Relaxed crystal structures

Mg(ClO4)2·2H2O (C2/m), relaxed in r2SCAN+rVV10:
{"group": "C2/m", "cell": {"a": 14.229, "b": 5.164, "c": 5.324, "beta": 114.3}, "sites": [["Mg", "2a", 0, 0, 0], ["Cl", "4i", 0.1303, 0.5, 0.412], ["O", "8j", 0.0645, 0.2717, 0.316], ["O", "4i", 0.208, 0.5, 0.3078], ["O", "4i", 0.1726, 0.5, 0.707], ["O", "4i", 0.1236, 0, -0.0856], ["H", "4i", 0.1954, 0, 0.0454], ["H", "4i", 0.1227, 0, 0.7325]]}

Mg(SO3F)2·2H2O (P-1), relaxed in r2SCAN+rVV10:
{"group": "P-1", "cell": {"a": 5.409, "b": 5.195, "c": 7.376, "alpha": 107.31, "beta": 112.05, "gamma": 89.58}, "sites": [["Mg", "1a", 0, 0, 0], ["S", "2i", 0.4111, 0.6151, 0.2307], ["O", "2i", 0.2329, 0.3658, 0.1241], ["O", "2i", 0.3317, 0.8285, 0.1394], ["O", "2i", 0.6933, 0.5878, 0.2906], ["F", "2i", 0.3711, 0.7237, 0.4406], ["O", "2i", 0.9172, 0.0809, 0.258], ["H", "2i", 0.83, 0.2418, 0.2925], ["H", "2i", 0.8378, 0.9371, 0.285]]}

Mg(ClO4)2·4H2O (C2/m), relaxed in r2SCAN+rVV10:
{"group": "C2/m", "cell": {"a": 11.736, "b": 8.526, "c": 5.542, "beta": 126.54}, "sites": [["Mg", "2a", 0, 0, 0], ["Cl", "4i", 0.3065, 0, 0.116], ["O", "4i", 0.1507, 0, -0.089], ["O", "4i", 0.3516, 0, 0.4207], ["O", "8j", 0.3574, 0.1385, 0.0585], ["O", "8j", 0.1063, 0.1776, 0.3186], ["H", "8j", 1.0404, 0.247, 0.3174], ["H", "8j", 0.1573, 0.2483, 0.2761]]}

MgH5S3O11F3 (P1), relaxed in r2SCAN+rVV10:
{"group": "P1", "cell": {"a": 6.43, "b": 6.455, "c": 6.541, "alpha": 98.18, "beta": 86.09, "gamma": 84.75}, "sites": [["Mg", "1a", 0, 0, 0], ["S", "1a", 0.4785, 0.1135, 0.9928], ["S", "1a", 0.9233, 0.5294, 0.0883], ["S", "1a", 0.1137, 1.0366, 0.496], ["O", "1a", 0.3212, -0.0329, -0.0145], ["O", "1a", 0.6793, 0.0272, 0.0459], ["O", "1a", 0.0043, 0.3158, 0.002], ["O", "1a", 0.0012, 0.6808, -0.0343], ["O", "1a", -0.0111, 0.0308, 0.3203], ["O", "1a", -0.0022, -0.0262, 0.6738], ["O", "1a", 0.4828, 0.237, 0.8276], ["O", "1a", 0.7056, 0.5613, 0.1571], ["O", "1a", 0.3257, 0.9436, 0.4528], ["F", "1a", 0.3992, 0.2783, 0.1932], ["F", "1a", 0.0398, 0.5704, 0.2941], ["F", "1a", 0.1305, 0.2751, 0.565], ["O", "1a", 0.6703, 0.3981, 0.5272], ["O", "1a", 0.6465, 0.7718, 0.6242], ["H", "1a", 0.6611, 0.5899, 0.5739], ["H", "1a", 0.5936, 0.3325, 0.632], ["H", "1a", 0.6139, 0.3662, 0.3939], ["H", "1a", 0.5372, 0.8434, 0.553], ["H", "1a", 0.7778, 0.8363, 0.6117]]}

(H3O)Mg(SO3F)3 (R3), relaxed in r2SCAN+rVV10:
{"group": "R3", "cell": {"a": 8.553, "c": 12.507}, "sites": [["Mg", "3a", 0, 0, 0], ["S", "9b", 0.3189, 0.243, 0.1785], ["O", "9b", 0.2286, 0.1126, 0.0943], ["O", "9b", 0.44, 0.2067, 0.2398], ["O", "9b", 0.3898, 0.4284, 0.1467], ["F", "9b", 0.1649, 0.208, 0.2596], ["O", "3a", 0, 0, 0.5639], ["H", "9b", 0.0236, 0.9033, 0.5346]]}

Mg(PO2F2)2·2H2O (P-1), relaxed in r2SCAN+rVV10:
{"group": "P-1", "cell": {"a": 5.047, "b": 5.331, "c": 7.644, "alpha": 113.73, "beta": 72.22, "gamma": 95.62}, "sites": [["Mg", "1a", 0, 0, 0], ["P", "2i", 0.1289, 0.6452, 0.2597], ["O", "2i", 0.2073, 0.3516, 0.1361], ["O", "2i", 0.0778, 0.8326, 0.1748], ["F", "2i", 0.3549, 0.7683, 0.3706], ["F", "2i", -0.122, 0.6715, 0.4455], ["O", "2i", 0.6355, 0.1755, 0.2093], ["H", "2i", 0.477, 0.227, 0.1809], ["H", "2i", 0.5621, 1.141, 0.329]]}

Mg(SO3F)2·4H2O (C2/m), relaxed in r2SCAN+rVV10:
{"group": "C2/m", "cell": {"a": 10.225, "b": 8.726, "c": 5.368, "beta": 112.53}, "sites": [["Mg", "2a", 0, 0, 0], ["H", "8j", 0.0375, 0.2398, 0.7595], ["H", "8j", 0.151, 0.2447, 0.043], ["S", "4i", 0.3045, 0, 0.5225], ["O", "4i", 0.1515, 0, 0.3856], ["O", "8j", 0.1075, 0.1752, 0.8916], ["O", "8j", 0.1365, 0.3601, 0.3382], ["F", "4i", 0.3556, 0, 0.2758]]}

Mg(HSO4)2·H2O (C2/c), relaxed in r2SCAN+rVV10:
{"group": "C2/c", "cell": {"a": 16.151, "b": 5.473, "c": 7.431, "beta": 103.7}, "sites": [["Mg", "4a", 0, 0, 0], ["S", "8f", 0.1313, 0.6994, 0.3218], ["O", "8f", 0.0669, 0.7281, 0.1479], ["O", "8f", 0.1113, 0.8417, 0.4718], ["O", "8f", 0.1488, 0.4432, 0.3634], ["O", "8f", 0.2157, 0.8254, 0.2979], ["O", "4e", 0, 0.1946, 0.25], ["H", "8f", 0.0511, 0.3005, 0.2851], ["H", "8f", 0.2457, 0.7245, 0.2254]]}

Mg(SO3F)2·2H2O (P21/c), relaxed in r2SCAN+rVV10:
{"group": "P2_1/c", "cell": {"a": 7.187, "b": 7.447, "c": 8.83, "beta": 126.1}, "sites": [["Mg", "2a", 0, 0, 0], ["S", "4e", 0.2671, 0.2804, 0.3479], ["O", "4e", 0.0744, 0.1657, 0.2177], ["O", "4e", 0.2447, 0.3718, 0.4807], ["O", "4e", 0.4915, 0.202, 0.4311], ["F", "4e", 0.2528, 0.4351, 0.2206], ["O", "4e", 0.7572, 0.3243, 0.3208], ["H", "4e", 0.6595, 0.2676, 0.3495], ["H", "4e", 0.677, 0.3163, 0.1861]]}

MgSO4·5H2O (P-1), relaxed in r2SCAN+rVV10:
{"group": "P-1", "cell": {"a": 6.198, "b": 10.292, "c": 6.019, "alpha": 81.72, "beta": 109.61, "gamma": 104.13}, "sites": [["Mg", "1a", 0, 0, 0], ["Mg", "1e", 0.5, 0.5, 0], ["S", "2i", 0.0342, 0.2897, 0.656], ["O", "2i", 0.9346, 0.1497, 0.7248], ["O", "2i", 0.2723, 0.3314, 0.8257], ["O", "2i", 0.881, 0.3791, 0.6546], ["O", "2i", 0.0563, 0.2947, 0.4166], ["O", "2i", 0.8116, 0.0751, 0.1535], ["O", "2i", 0.3069, 0.1179, 0.1895], ["O", "2i", 0.4698, 0.4029, 0.3122], ["O", "2i", 0.762, 0.407, 0.0321], ["O", "2i", 0.4568, 0.136, 0.6672], ["H", "2i", 0.8933, 0.1446, 0.2646], ["H", "2i", 0.7012, 0.01, 0.2205], ["H", "2i", 0.3472, 0.208, 0.1208], ["H", "2i", 0.3528, 0.1264, 0.3607], ["H", "2i", 0.3317, 0.3716, 0.3649], ["H", "2i", 0.6085, 0.3905, 0.4452], ["H", "2i", 0.82, 0.3988, 0.903], ["H", "2i", 0.8724, 0.3784, 0.179], ["H", "2i", 0.6235, 0.1355, 0.7249], ["H", "2i", 0.4388, 0.2088, 0.7416]]}

Mg(SO3F)2·2H2O (P21/c), relaxed in r2SCAN+rVV10:
{"group": "P2_1/n", "cell": {"a": 4.98, "b": 11.168, "c": 7.371, "beta": 97.29}, "sites": [["Mg", "2a", 0, 0, 0], ["S", "4e", 0.5148, 0.1953, 0.0406], ["O", "4e", 0.3149, 0.1139, -0.0487], ["O", "4e", 0.7897, 0.1518, 1.0542], ["O", "4e", 0.4829, 0.3187, -0.0151], ["F", "4e", 0.4529, 0.1986, 0.2449], ["O", "4e", 0.1464, -0.0077, 0.2703], ["H", "4e", 0.1239, 0.0643, 0.3408], ["H", "4e", 0.1061, 0.9259, 0.3479]]}

Mg(SO3F)2·2H2O (P21/c), relaxed in r2SCAN+rVV10:
{"group": "P2_1/c", "cell": {"a": 7.122, "b": 7.245, "c": 8.834, "beta": 122.6}, "sites": [["Mg", "2a", 0, 0, 0], ["S", "4e", 0.2445, 0.321, 0.308], ["O", "4e", 0.0622, 0.2014, 0.1865], ["O", "4e", 0.231, 0.3868, 0.4564], ["O", "4e", 0.3072, 0.4568, 0.224], ["F", "4e", 0.4518, 0.1877, 0.4043], ["O", "4e", 0.2526, 0.8481, 0.2001], ["H", "4e", 0.2568, 0.7141, 0.2063], ["H", "4e", 0.4041, 0.8876, 0.2459]]}
